Relaxed point defects in Sc2Co3Ge5 (Cmc21)

Each is one defect in a periodic cell, named by the atoms that it adds and removes. Nearby atoms may have rearranged, and its site needn't be the most stable one. Unless it was free, the lattice is the bulk crystal's, which may come from another functional.

As in place of one Sc atom (AsCo24Ge40Sc15), relaxed in r2SCAN:
80
Lattice="7.8294 0 6.4393 -7.8294 0 6.4393 -13.7015 -11.6989 0" pbc="T T T"
Co -2.019 -1.259 1.458
Co -9.734 -9.227 1.705
Ge -7.837 -4.938 1.854
Ge -3.917 -4.943 1.851
Ge -11.68 -10.647 2.171
Co -9.788 -5.176 3.225
Co -5.879 -5.155 3.213
Sc 0.003 -0.57 3.169
Sc -11.74 -7.698 3.291
Sc -7.88 -7.585 3.305
Ge -1.965 -2.764 3.332
Sc -3.967 -0.572 3.254
Ge -5.885 -2.742 3.354
Ge -13.703 -9.517 3.998
Ge -9.743 -9.511 4.051
Co -15.681 -10.488 4.625
Co -11.722 -10.492 4.621
Ge -7.828 -4.851 4.631
Ge -3.926 -4.789 4.616
Co -7.728 -10.447 4.694
Co -7.83 -2.547 4.894
Co -3.923 -2.487 4.948
Co 0.001 -2.488 4.925
Ge -13.701 -6.764 5.053
Ge -9.81 -6.738 5.086
Ge -5.867 -6.732 5.064
Ge -1.938 -6.728 5.075
Ge -1.957 -1.099 5.38
Ge 1.959 -1.105 5.379
Ge -5.949 -1.071 5.474
As -5.872 -10.608 6.103
Sc -13.699 -11.165 6.406
Co -11.755 -6.556 6.441
Co -7.823 -6.543 6.441
Co -3.914 -6.526 6.432
Co 0.008 -6.547 6.431
Sc -17.592 -11.184 6.451
Sc -9.812 -11.181 6.451
Ge -15.655 -8.96 6.492
Ge -11.747 -8.966 6.489
Sc -1.941 -4.075 6.507
Sc 1.942 -4.075 6.509
Sc -9.771 -4.05 6.537
Ge -7.995 -8.893 6.558
Ge -3.751 -8.885 6.559
Sc -5.888 -4.051 6.551
Ge -7.832 -2.143 7.229
Ge -3.875 -2.284 7.303
Ge 3.879 -2.276 7.292
Ge 0 -2.246 7.285
Ge -5.868 -6.965 7.806
Ge -9.786 -6.887 7.829
Ge -1.955 -6.893 7.822
Ge -13.707 -6.839 7.838
Co -5.81 -1.268 7.896
Co -1.942 -1.225 7.875
Co 1.944 -1.224 7.871
Co -5.87 -9.348 8.007
Co -13.699 -9.154 8.018
Co -9.843 -9.224 8.144
Ge -7.829 -4.961 8.292
Ge -3.906 -4.969 8.288
Ge -15.625 -10.613 8.611
Ge -11.78 -10.613 8.612
Ge -7.893 -10.642 8.614
Co -5.863 -5.214 9.631
Sc -7.831 -7.692 9.727
Sc -11.696 -7.581 9.744
Co -9.79 -5.166 9.665
Sc -3.864 -0.58 9.696
Sc -0.003 -0.56 9.705
Ge -5.864 -2.788 9.772
Ge -1.946 -2.753 9.799
Ge -13.703 -9.302 10.309
Ge -9.83 -9.505 10.492
Ge -7.815 -4.806 11.027
Ge -3.92 -4.815 11.047
Co -11.846 -10.442 11.134
Co -3.91 -2.507 11.382
Ge -1.883 -1.074 11.915

As in place of one Co atom (AsCo23Ge40Sc16), relaxed in r2SCAN:
80
Lattice="7.8294 0 6.4393 -7.8294 0 6.4393 -13.7015 -11.6989 0" pbc="T T T"
Co -1.955 -1.195 1.436
Co -9.817 -9.206 1.672
Ge -7.827 -4.975 1.829
Ge -3.917 -4.969 1.837
Ge -11.617 -10.684 2.231
Co -9.791 -5.179 3.199
Co -5.875 -5.178 3.203
Sc -11.753 -7.676 3.271
Sc -7.845 -7.656 3.287
Ge -5.894 -2.777 3.343
Ge -1.959 -2.743 3.344
Sc -3.985 -0.612 3.261
Sc 0 -0.544 3.269
Ge -9.805 -9.49 4.029
Ge -13.699 -9.454 4.319
Co -15.648 -10.496 4.639
Co -11.754 -10.502 4.636
Ge -7.837 -4.788 4.576
Ge -3.913 -4.799 4.577
Co -7.824 -10.474 4.651
Co -7.834 -2.479 4.947
Co -3.912 -2.496 4.939
Co 0.006 -2.486 4.934
Ge -9.823 -6.721 5.045
Ge -5.874 -6.745 5.031
Ge -1.92 -6.717 5.044
Ge -13.701 -6.707 5.053
Ge -5.868 -1.098 5.406
Ge -1.955 -1.098 5.404
Ge 1.96 -1.099 5.409
Ge -8.123 -8.868 6.322
Ge -3.622 -8.872 6.321
Sc -5.874 -11.187 6.401
Co 0.021 -6.55 6.411
Co -11.763 -6.55 6.414
Co -7.843 -6.514 6.398
Co -3.903 -6.52 6.394
Sc -5.874 -3.969 6.442
Sc -17.6 -11.176 6.459
Sc -13.701 -11.218 6.526
Sc -9.8 -11.173 6.459
Sc -9.801 -4.051 6.489
Sc -1.951 -4.053 6.482
Sc 1.968 -4.053 6.519
Ge -15.672 -8.961 6.56
Ge -11.731 -8.961 6.558
Ge 0 -2.275 7.299
Ge -7.844 -2.241 7.307
Ge -3.909 -2.242 7.296
Ge 3.924 -2.242 7.295
Ge -5.872 -6.625 7.718
Ge -13.701 -6.914 7.833
Ge -9.796 -6.865 7.822
Ge -1.95 -6.873 7.817
Co -5.88 -1.21 7.868
Co -1.949 -1.239 7.88
Co 1.954 -1.246 7.88
Co -9.759 -9.198 8.112
As -5.87 -9.165 8.07
Co -13.7 -9.224 8.159
Ge -7.857 -4.888 8.262
Ge -3.888 -4.892 8.259
Ge -15.66 -10.613 8.621
Ge -11.743 -10.614 8.619
Ge -7.958 -10.673 8.674
Co -9.78 -5.163 9.643
Co -5.873 -5.192 9.602
Sc -11.73 -7.655 9.728
Sc -7.82 -7.675 9.712
Sc -3.844 -0.618 9.702
Sc 0 -0.564 9.672
Ge -5.877 -2.752 9.788
Ge -1.927 -2.772 9.79
Ge -13.702 -9.455 10.5
Ge -9.77 -9.488 10.47
Ge -7.814 -4.789 11.02
Ge -3.925 -4.799 11.015
Co -11.75 -10.477 11.089
Co -3.916 -2.501 11.38
Ge -1.965 -1.1 11.851

As in place of one Ge atom (AsCo24Ge39Sc16), relaxed in r2SCAN:
80
Lattice="7.8294 0 6.4393 -7.8294 0 6.4393 -13.7015 -11.6989 0" pbc="T T T"
Co -1.957 -1.232 1.4
Co -9.797 -9.218 1.7
Ge -7.831 -4.961 1.855
Ge -3.913 -4.961 1.855
Ge -11.724 -10.64 2.12
Co -9.79 -5.16 3.219
Co -5.873 -5.159 3.22
Sc -3.918 -0.547 3.213
Sc 0 -0.54 3.199
Sc -11.76 -7.645 3.323
Sc -7.831 -7.638 3.312
Ge -5.871 -2.751 3.308
Ge -1.956 -2.748 3.308
As -13.702 -9.468 4.024
Ge -9.79 -9.455 4.056
Co -15.642 -10.453 4.616
Co -11.762 -10.454 4.615
Co -7.832 -10.472 4.622
Ge -7.832 -4.802 4.615
Ge -3.913 -4.798 4.613
Co -7.83 -2.484 4.913
Co -3.905 -2.48 4.915
Co -0.001 -2.472 4.912
Ge -13.701 -6.701 5.094
Ge -9.79 -6.736 5.073
Ge -5.871 -6.737 5.071
Ge -1.954 -6.736 5.072
Ge -5.868 -1.086 5.366
Ge -1.951 -1.072 5.366
Ge 1.95 -1.073 5.366
Sc -17.607 -11.152 6.422
Sc -9.794 -11.151 6.421
Sc -5.87 -11.158 6.422
Sc -13.701 -11.138 6.429
Co -11.744 -6.538 6.44
Co -7.831 -6.542 6.435
Co -3.912 -6.542 6.435
Co 0 -6.538 6.438
Ge -7.818 -8.949 6.526
Ge -3.924 -8.95 6.526
Sc -9.789 -4.063 6.531
Sc -5.871 -4.065 6.528
Sc -1.955 -4.066 6.532
Sc 1.956 -4.053 6.535
Ge -15.678 -8.94 6.562
Ge -11.726 -8.94 6.562
Ge -7.829 -2.248 7.27
Ge -3.911 -2.246 7.272
Ge -0.003 -2.235 7.268
Ge 3.914 -2.239 7.275
Ge -13.702 -6.895 7.842
Ge -9.781 -6.901 7.838
Ge -5.872 -6.918 7.817
Ge -1.962 -6.901 7.839
Co -5.87 -1.238 7.84
Co -1.958 -1.222 7.841
Co 1.956 -1.223 7.841
Co -13.702 -9.214 8.136
Co -9.778 -9.218 8.14
Co -5.871 -9.242 8.159
Ge -7.828 -4.968 8.291
Ge -3.916 -4.968 8.291
Ge -15.661 -10.617 8.593
Ge -11.744 -10.617 8.593
Ge -7.849 -10.637 8.559
Sc -0.001 -0.55 9.649
Co -9.784 -5.16 9.658
Co -5.873 -5.177 9.654
Ge -1.958 -2.751 9.748
Sc -3.914 -0.549 9.653
Sc -11.743 -7.638 9.75
Sc -7.813 -7.645 9.762
Ge -5.873 -2.758 9.753
Ge -13.701 -9.462 10.491
Ge -9.784 -9.454 10.496
Ge -7.829 -4.786 11.048
Ge -3.916 -4.786 11.049
Co -11.741 -10.474 11.062
Co -3.922 -2.473 11.359
Ge -1.959 -1.082 11.806

P in place of one Sc atom (Co24Ge40PSc15), relaxed in r2SCAN:
80
Lattice="7.8294 0 6.4393 -7.8294 0 6.4393 -13.7015 -11.6989 0" pbc="T T T"
Co -2.02 -1.277 1.47
Co -9.738 -9.237 1.711
Ge -3.919 -4.94 1.848
Ge -7.839 -4.934 1.852
Ge -11.698 -10.677 2.154
Co -9.789 -5.176 3.228
Co -5.879 -5.146 3.213
Sc 0.003 -0.594 3.176
Sc -11.739 -7.722 3.281
Sc -7.889 -7.572 3.301
Sc -3.967 -0.571 3.258
Ge -1.976 -2.775 3.35
Ge -5.888 -2.728 3.377
Ge -13.702 -9.544 3.967
Ge -9.713 -9.524 4.058
Co -15.693 -10.493 4.614
Co -11.71 -10.497 4.61
Ge -7.829 -4.84 4.631
Ge -3.924 -4.772 4.613
Co -7.667 -10.442 4.748
Co -7.831 -2.538 4.907
Co 0.003 -2.499 4.933
Ge -13.7 -6.768 5.042
Co -3.948 -2.466 4.969
Ge -9.815 -6.739 5.082
Ge -5.866 -6.718 5.056
Ge -1.935 -6.732 5.073
Ge -1.957 -1.104 5.388
Ge 1.962 -1.109 5.386
Ge -5.984 -1.045 5.503
P -5.872 -10.394 5.988
Sc -13.698 -11.161 6.397
Co -11.759 -6.562 6.438
Co 0.01 -6.554 6.427
Co -7.826 -6.543 6.432
Co -3.911 -6.523 6.425
Sc -17.593 -11.193 6.453
Sc -9.81 -11.187 6.454
Ge -15.66 -8.966 6.479
Ge -11.741 -8.971 6.478
Sc -9.774 -4.054 6.537
Sc -1.938 -4.071 6.501
Sc 1.94 -4.071 6.505
Ge -7.999 -8.89 6.584
Ge -3.746 -8.881 6.585
Sc -5.887 -4.058 6.557
Ge -7.832 -2.155 7.241
Ge -3.866 -2.289 7.321
Ge 3.872 -2.278 7.304
Ge 0 -2.244 7.293
Ge -5.869 -6.996 7.785
Ge -9.787 -6.893 7.824
Ge -1.953 -6.897 7.818
Ge -13.708 -6.824 7.837
Co -5.869 -9.417 7.906
Co -5.809 -1.287 7.906
Co -1.937 -1.221 7.89
Co 1.94 -1.22 7.883
Co -13.7 -9.143 7.995
Co -9.839 -9.235 8.151
Ge -7.83 -4.97 8.286
Ge -3.9 -4.977 8.284
Ge -7.873 -10.67 8.598
Ge -15.623 -10.608 8.616
Ge -11.783 -10.607 8.618
Co -5.861 -5.234 9.617
Sc -7.832 -7.716 9.716
Sc -11.687 -7.567 9.739
Co -9.79 -5.176 9.664
Sc -3.863 -0.58 9.702
Sc -0.004 -0.552 9.723
Ge -5.852 -2.805 9.787
Ge -1.945 -2.745 9.822
Ge -13.703 -9.269 10.271
Ge -9.859 -9.518 10.499
Ge -7.812 -4.815 11.02
Ge -3.925 -4.81 11.041
Co -11.907 -10.437 11.188
Co -3.889 -2.496 11.398
Ge -1.851 -1.049 11.946

P in place of one Co atom (Co23Ge40PSc16), relaxed in r2SCAN:
80
Lattice="7.8294 0 6.4393 -7.8294 0 6.4393 -13.7015 -11.6989 0" pbc="T T T"
Co -1.95 -1.183 1.44
Co -9.822 -9.207 1.677
Ge -7.827 -4.972 1.827
Ge -3.916 -4.966 1.836
Ge -11.644 -10.66 2.228
Sc -11.764 -7.695 3.25
Co -9.792 -5.176 3.197
Co -5.874 -5.172 3.2
Sc -7.847 -7.653 3.281
Ge -5.89 -2.769 3.343
Ge -1.961 -2.742 3.343
Sc -3.973 -0.602 3.261
Sc 0.001 -0.558 3.273
Ge -9.8 -9.485 4.038
Ge -13.7 -9.468 4.279
Co -15.651 -10.496 4.638
Co -11.751 -10.502 4.635
Ge -7.837 -4.791 4.577
Ge -3.912 -4.796 4.579
Co -7.818 -10.463 4.661
Co -7.835 -2.481 4.941
Co -3.918 -2.491 4.941
Co 0.007 -2.493 4.933
Ge -13.7 -6.713 5.046
Ge -9.827 -6.724 5.039
Ge -5.873 -6.74 5.025
Ge -1.917 -6.72 5.04
Ge -5.88 -1.09 5.41
Ge -1.956 -1.098 5.407
Ge 1.962 -1.099 5.41
Ge -8.107 -8.867 6.34
Ge -3.64 -8.871 6.34
Sc -5.874 -11.141 6.436
Co 0.024 -6.55 6.408
Co -11.765 -6.548 6.412
Co -7.841 -6.524 6.398
Co -3.905 -6.529 6.396
Sc -17.605 -11.174 6.462
Sc -13.701 -11.21 6.519
Sc -9.796 -11.168 6.462
Sc -9.799 -4.052 6.487
Sc -1.952 -4.051 6.483
Sc -5.875 -3.985 6.457
Sc 1.969 -4.048 6.519
Ge -15.671 -8.961 6.559
Ge -11.732 -8.96 6.557
Ge -0.001 -2.268 7.298
Ge -7.844 -2.234 7.297
Ge -3.914 -2.24 7.298
Ge 3.929 -2.234 7.294
Ge -5.873 -6.716 7.709
Ge -13.7 -6.913 7.83
Ge -9.798 -6.865 7.817
Ge -1.946 -6.874 7.813
Co -5.883 -1.202 7.872
Co -1.952 -1.235 7.882
Co 1.956 -1.241 7.879
Co -9.755 -9.199 8.117
P -5.87 -9.189 8.125
Co -13.7 -9.225 8.159
Ge -7.852 -4.905 8.255
Ge -3.894 -4.909 8.252
Ge -15.664 -10.611 8.624
Ge -11.739 -10.611 8.622
Ge -7.93 -10.647 8.672
Co -9.779 -5.161 9.641
Co -5.873 -5.219 9.582
Sc -11.727 -7.652 9.723
Sc -7.811 -7.693 9.692
Sc -3.857 -0.609 9.702
Sc 0 -0.557 9.674
Ge -5.875 -2.764 9.787
Ge -1.933 -2.766 9.788
Ge -9.775 -9.483 10.48
Ge -13.702 -9.443 10.501
Ge -7.809 -4.795 11.015
Ge -3.93 -4.8 11.007
Co -11.757 -10.468 11.1
Co -3.912 -2.499 11.378
Ge -1.955 -1.089 11.854

P in place of one Ge atom (Co24Ge39PSc16), relaxed in r2SCAN:
80
Lattice="7.8294 0 6.4393 -7.8294 0 6.4393 -13.7015 -11.6989 0" pbc="T T T"
Co -1.958 -1.229 1.396
Co -9.783 -9.218 1.696
Ge -7.833 -4.959 1.861
Ge -3.912 -4.959 1.862
Ge -11.715 -10.639 2.111
Co -9.793 -5.16 3.223
Co -5.873 -5.152 3.225
Sc -3.921 -0.544 3.208
Sc 0 -0.527 3.191
Sc -7.838 -7.64 3.318
Ge -5.871 -2.746 3.305
Ge -1.953 -2.744 3.304
Sc -11.811 -7.688 3.353
P -13.702 -9.556 3.975
Ge -9.807 -9.46 4.057
Co -7.839 -10.466 4.622
Co -15.579 -10.416 4.59
Co -11.825 -10.417 4.589
Ge -7.834 -4.803 4.62
Ge -3.912 -4.794 4.617
Co -7.83 -2.483 4.908
Co -3.902 -2.472 4.913
Co -0.002 -2.472 4.905
Ge -13.7 -6.71 5.109
Ge -9.799 -6.739 5.074
Ge -5.871 -6.736 5.07
Ge -1.947 -6.738 5.073
Ge -5.868 -1.082 5.364
Ge -1.945 -1.062 5.356
Ge 1.945 -1.063 5.356
Sc -17.599 -11.15 6.418
Sc -5.87 -11.153 6.422
Sc -13.701 -11.118 6.405
Sc -9.802 -11.148 6.417
Co -7.829 -6.543 6.434
Co -3.914 -6.542 6.434
Co -0.003 -6.536 6.449
Ge -15.658 -8.933 6.545
Ge -11.746 -8.933 6.545
Ge -7.827 -8.946 6.531
Ge -3.916 -8.946 6.532
Co -11.741 -6.536 6.453
Sc -9.787 -4.066 6.537
Sc -5.871 -4.065 6.533
Sc -1.956 -4.07 6.537
Sc 1.954 -4.056 6.537
Ge -7.829 -2.246 7.267
Ge -3.91 -2.246 7.271
Ge -0.003 -2.227 7.258
Ge 3.913 -2.239 7.272
Ge -5.872 -6.936 7.814
Co -5.868 -1.235 7.837
Co -1.959 -1.216 7.834
Co 1.956 -1.216 7.833
Ge -13.703 -6.89 7.854
Ge -9.767 -6.902 7.854
Ge -1.975 -6.902 7.854
Co -13.702 -9.212 8.139
Co -9.791 -9.219 8.135
Co -5.871 -9.261 8.227
Ge -7.823 -4.978 8.297
Ge -3.921 -4.977 8.297
Ge -15.658 -10.613 8.586
Ge -11.748 -10.613 8.586
Ge -7.858 -10.636 8.551
Sc -3.91 -0.548 9.648
Sc -0.002 -0.546 9.644
Co -9.781 -5.159 9.663
Co -5.872 -5.176 9.661
Ge -1.959 -2.749 9.745
Sc -7.761 -7.689 9.793
Sc -11.736 -7.64 9.756
Ge -5.875 -2.755 9.751
Ge -13.701 -9.461 10.495
Ge -9.767 -9.459 10.497
Co -11.734 -10.468 11.062
Ge -7.827 -4.791 11.053
Ge -3.916 -4.788 11.054
Co -3.925 -2.47 11.357
Ge -1.96 -1.079 11.803

Sb in place of one Sc atom (Co24Ge40SbSc15), relaxed in r2SCAN:
80
Lattice="7.8294 0 6.4393 -7.8294 0 6.4393 -13.7015 -11.6989 0" pbc="T T T"
Co -1.856 -1.151 1.339
Co -9.722 -9.22 1.739
Ge -7.836 -4.945 1.827
Ge -3.897 -4.942 1.837
Ge -11.655 -10.526 2.265
Co -9.785 -5.178 3.212
Co -5.871 -5.156 3.185
Ge -5.852 -2.774 3.24
Sc -3.921 -0.578 3.199
Sc -0.001 -0.495 3.223
Sc -11.72 -7.672 3.334
Sc -7.847 -7.608 3.278
Ge -1.912 -2.725 3.284
Ge -13.702 -9.451 4.098
Ge -9.676 -9.523 4.09
Ge -7.819 -4.887 4.61
Ge -3.918 -4.814 4.594
Ge 0 -4.777 4.609
Co -15.699 -10.455 4.656
Co -11.704 -10.456 4.653
Co -7.663 -10.532 4.753
Co -7.827 -2.599 4.849
Co -3.851 -2.512 4.87
Co 0 -2.453 4.889
Ge -9.782 -6.754 5.083
Ge -5.864 -6.752 5.059
Ge -13.707 -6.727 5.062
Ge -1.961 -6.712 5.079
Ge -5.853 -1.195 5.329
Ge -1.96 -1.067 5.374
Ge 1.961 -1.069 5.373
Sc -13.7 -11.147 6.434
Co -11.74 -6.531 6.427
Co -7.809 -6.535 6.445
Co -3.926 -6.515 6.437
Co -0.006 -6.527 6.423
Sc -17.612 -11.146 6.454
Sc -9.792 -11.145 6.454
Ge -15.659 -8.936 6.529
Ge -11.747 -8.94 6.529
Sc -9.808 -4.085 6.478
Sc -5.846 -4.089 6.499
Sc -1.974 -4.041 6.53
Sc 1.969 -4.035 6.528
Sb -5.871 -11.125 6.625
Ge -7.947 -8.893 6.577
Ge -3.796 -8.879 6.578
Ge -7.83 -2.393 7.237
Ge -3.967 -2.203 7.236
Ge -0.001 -2.223 7.249
Ge 3.964 -2.201 7.229
Ge -13.7 -6.853 7.813
Ge -9.781 -6.903 7.823
Ge -1.965 -6.901 7.82
Co -1.98 -1.232 7.841
Co 1.979 -1.226 7.839
Co -5.976 -1.148 7.778
Ge -5.867 -6.898 7.857
Co -13.702 -9.161 8.061
Co -9.853 -9.222 8.178
Co -5.872 -9.221 8.156
Ge -7.835 -4.969 8.287
Ge -3.922 -4.957 8.294
Ge -15.624 -10.618 8.624
Ge -11.781 -10.615 8.627
Ge -7.919 -10.527 8.706
Co -9.781 -5.151 9.647
Co -5.883 -5.156 9.639
Sc -3.909 -0.582 9.639
Sc -0.002 -0.599 9.649
Sc -11.722 -7.598 9.729
Ge -1.978 -2.785 9.689
Ge -5.919 -2.727 9.72
Sc -7.856 -7.667 9.778
Ge -13.701 -9.36 10.368
Ge -9.895 -9.518 10.532
Ge -3.923 -4.824 11.032
Co -11.91 -10.526 11.193
Co -3.981 -2.519 11.306
Ge -1.976 -1.198 11.77

Sb in place of one Co atom (Co23Ge40SbSc16), relaxed in r2SCAN:
80
Lattice="7.8294 0 6.4393 -7.8294 0 6.4393 -13.7015 -11.6989 0" pbc="T T T"
Co -1.961 -1.222 1.424
Co -9.812 -9.202 1.657
Ge -7.83 -4.978 1.835
Ge -3.916 -4.972 1.843
Ge -11.587 -10.722 2.225
Co -9.785 -5.181 3.211
Co -5.877 -5.187 3.204
Sc -7.843 -7.663 3.294
Sc -11.732 -7.628 3.339
Ge -5.898 -2.791 3.338
Ge -1.956 -2.745 3.344
Sc -3.995 -0.629 3.254
Sc -0.003 -0.526 3.262
Ge -9.815 -9.504 4.004
Ge -13.699 -9.429 4.368
Co -15.643 -10.497 4.638
Co -11.759 -10.502 4.638
Co -7.835 -10.494 4.623
Ge -7.836 -4.785 4.58
Ge -3.914 -4.805 4.576
Co -3.899 -2.506 4.935
Co 0.003 -2.479 4.932
Ge -5.875 -6.746 5.038
Co -7.833 -2.473 4.956
Ge -13.702 -6.691 5.084
Ge -9.809 -6.711 5.067
Ge -1.933 -6.708 5.065
Ge -5.843 -1.114 5.39
Ge -1.952 -1.1 5.397
Ge 1.955 -1.099 5.403
Sc -5.873 -11.279 6.336
Ge -8.167 -8.872 6.271
Ge -3.577 -8.876 6.269
Sc -17.591 -11.181 6.449
Sc -9.808 -11.182 6.45
Co -11.756 -6.552 6.428
Co 0.013 -6.55 6.423
Co -7.839 -6.501 6.408
Co -3.907 -6.51 6.402
Sc -5.87 -3.945 6.413
Sc -13.702 -11.227 6.527
Sc -9.802 -4.052 6.495
Sc -1.952 -4.055 6.487
Sc 1.964 -4.058 6.527
Ge -15.671 -8.961 6.558
Ge -11.731 -8.963 6.556
Ge -7.843 -2.26 7.322
Ge 0 -2.284 7.295
Ge 3.915 -2.255 7.295
Ge -3.901 -2.245 7.29
Ge -5.871 -6.477 7.747
Ge -13.702 -6.916 7.843
Ge -9.786 -6.865 7.837
Ge -1.961 -6.872 7.833
Co 1.952 -1.254 7.877
Co -5.874 -1.23 7.854
Co -1.945 -1.245 7.875
Sb -5.87 -9.101 7.999
Co -9.763 -9.197 8.096
Co -13.7 -9.226 8.153
Ge -7.867 -4.862 8.284
Ge -3.878 -4.862 8.281
Ge -15.656 -10.619 8.61
Ge -11.745 -10.622 8.606
Ge -7.989 -10.713 8.666
Sc -11.733 -7.664 9.734
Co -9.785 -5.167 9.654
Co -5.874 -5.145 9.653
Sc -3.832 -0.63 9.695
Sc 0.001 -0.578 9.658
Sc -7.841 -7.628 9.777
Ge -1.92 -2.781 9.79
Ge -5.883 -2.73 9.787
Ge -9.76 -9.503 10.444
Ge -13.702 -9.478 10.494
Ge -7.825 -4.78 11.04
Ge -3.915 -4.796 11.037
Co -11.739 -10.496 11.059
Co -3.927 -2.503 11.38
Ge -1.987 -1.119 11.839

Sb in place of one Ge atom (Co24Ge39SbSc16), relaxed in r2SCAN:
80
Lattice="7.8294 0 6.4393 -7.8294 0 6.4393 -13.7015 -11.6989 0" pbc="T T T"
Co -1.959 -1.216 1.416
Co -9.79 -9.218 1.704
Ge -7.843 -4.96 1.865
Ge -3.902 -4.96 1.863
Ge -11.743 -10.624 2.149
Co -5.873 -5.158 3.214
Co -9.799 -5.149 3.23
Sc -3.915 -0.54 3.209
Sc -0.036 -0.513 3.219
Sc -11.748 -7.644 3.305
Sc -7.832 -7.635 3.308
Ge -5.873 -2.75 3.302
Ge -1.964 -2.744 3.309
Ge -13.701 -9.449 4.066
Ge -9.788 -9.447 4.062
Co -15.661 -10.466 4.629
Co -11.743 -10.473 4.62
Co -7.829 -10.464 4.626
Ge -7.829 -4.805 4.611
Ge -3.915 -4.805 4.61
Co -7.825 -2.488 4.896
Co -3.919 -2.488 4.896
Co -0.017 -2.485 4.93
Ge -13.702 -6.767 5.089
Ge -9.793 -6.742 5.072
Ge -5.871 -6.738 5.063
Ge -1.951 -6.742 5.07
Ge -5.871 -1.072 5.345
Ge -1.967 -1.08 5.374
Ge 1.957 -1.035 5.425
Sc -17.617 -11.139 6.429
Sc -13.723 -11.142 6.439
Sc -9.764 -11.142 6.437
Sc -5.868 -11.14 6.425
Co -7.831 -6.544 6.42
Co -3.91 -6.544 6.419
Ge -11.743 -8.953 6.529
Ge -15.665 -8.942 6.534
Ge -7.826 -8.943 6.531
Ge -3.912 -8.946 6.533
Co -11.745 -6.544 6.451
Co 0 -6.54 6.451
Sc -9.786 -4.057 6.527
Sc -5.872 -4.066 6.518
Sc -1.959 -4.058 6.527
Sc 1.956 -4.071 6.567
Ge -7.845 -2.219 7.234
Ge -3.898 -2.219 7.234
Ge -0.005 -2.238 7.278
Ge 3.918 -2.238 7.278
Ge -13.702 -6.893 7.845
Ge -9.784 -6.903 7.829
Ge -5.871 -6.937 7.806
Ge -1.96 -6.906 7.83
Co -5.871 -1.199 7.781
Co 1.957 -1.224 7.848
Co -1.956 -1.214 7.857
Co -13.696 -9.209 8.135
Co -9.791 -9.215 8.138
Co -5.87 -9.233 8.143
Ge -7.841 -5.002 8.277
Ge -3.903 -5.003 8.277
Ge -15.65 -10.598 8.591
Ge -11.746 -10.614 8.587
Ge -7.839 -10.602 8.589
Co -5.872 -5.264 9.629
Sc -11.74 -7.634 9.748
Sc -7.826 -7.643 9.743
Co -9.776 -5.149 9.668
Sb -5.872 -2.789 9.726
Ge -1.951 -2.744 9.748
Sc -3.879 -0.513 9.659
Sc -0.003 -0.54 9.65
Ge -9.786 -9.452 10.493
Ge -13.701 -9.449 10.491
Co -11.745 -10.465 11.057
Ge -7.825 -4.828 11.076
Ge -3.92 -4.829 11.077
Co -3.897 -2.486 11.369
Ge -1.947 -1.079 11.814

Ga in place of one Sc atom (Co24GaGe40Sc15), relaxed in r2SCAN:
80
Lattice="7.8294 0 6.4393 -7.8294 0 6.4393 -13.7015 -11.6989 0" pbc="T T T"
Co -1.897 -1.181 1.375
Co -9.743 -9.231 1.734
Ge -7.837 -4.944 1.83
Ge -3.905 -4.94 1.84
Ge -11.686 -10.576 2.208
Co -9.782 -5.172 3.218
Co -5.875 -5.145 3.194
Sc -3.938 -0.563 3.209
Sc 0 -0.518 3.19
Sc -11.711 -7.684 3.327
Sc -7.848 -7.604 3.28
Ge -5.857 -2.748 3.271
Ge -1.941 -2.735 3.301
Ge -13.703 -9.468 4.06
Ge -9.668 -9.527 4.089
Co -15.702 -10.458 4.63
Co -11.701 -10.457 4.628
Ge -7.821 -4.895 4.621
Ge -3.921 -4.788 4.598
Co -7.644 -10.514 4.74
Co -7.827 -2.602 4.829
Co -3.902 -2.477 4.9
Co 0 -2.458 4.898
Ge -9.784 -6.756 5.085
Ge -13.701 -6.735 5.054
Ge -5.86 -6.743 5.062
Ge -1.969 -6.718 5.08
Ge -5.927 -1.124 5.381
Ge -1.964 -1.068 5.366
Ge 1.965 -1.067 5.364
Sc -17.619 -11.158 6.449
Sc -9.784 -11.155 6.447
Sc -13.7 -11.145 6.416
Co -7.81 -6.554 6.446
Co -11.742 -6.534 6.431
Co -3.927 -6.526 6.445
Co -0.004 -6.53 6.418
Ge -15.669 -8.939 6.508
Ge -11.737 -8.942 6.512
Sc -9.791 -4.075 6.5
Sc -5.864 -4.082 6.524
Sc -1.968 -4.043 6.521
Sc 1.962 -4.038 6.518
Ga -5.873 -11.133 6.624
Ge -7.884 -8.932 6.57
Ge -3.855 -8.915 6.575
Ge -7.829 -2.296 7.202
Ge -3.946 -2.218 7.259
Ge -0.001 -2.224 7.258
Ge 3.945 -2.213 7.252
Ge -9.778 -6.913 7.82
Ge -1.964 -6.911 7.814
Ge -13.703 -6.848 7.817
Co -5.933 -1.178 7.814
Co -1.97 -1.225 7.842
Co 1.969 -1.218 7.838
Ge -5.871 -6.93 7.855
Co -5.871 -9.272 8.111
Co -13.702 -9.159 8.06
Co -9.83 -9.234 8.174
Ge -7.835 -4.971 8.289
Ge -3.913 -4.963 8.295
Ge -15.626 -10.607 8.608
Ge -11.779 -10.604 8.611
Ge -7.887 -10.576 8.649
Co -5.877 -5.166 9.64
Sc -11.723 -7.591 9.725
Co -9.787 -5.154 9.653
Ge -1.973 -2.763 9.721
Ge -5.888 -2.741 9.738
Sc -3.893 -0.568 9.65
Sc -0.002 -0.571 9.661
Sc -7.864 -7.678 9.775
Ge -13.7 -9.345 10.384
Ge -9.905 -9.521 10.531
Ge -7.828 -4.782 11.042
Ge -3.919 -4.801 11.034
Co -11.93 -10.507 11.185
Co -3.93 -2.486 11.336
Ge -1.903 -1.127 11.822
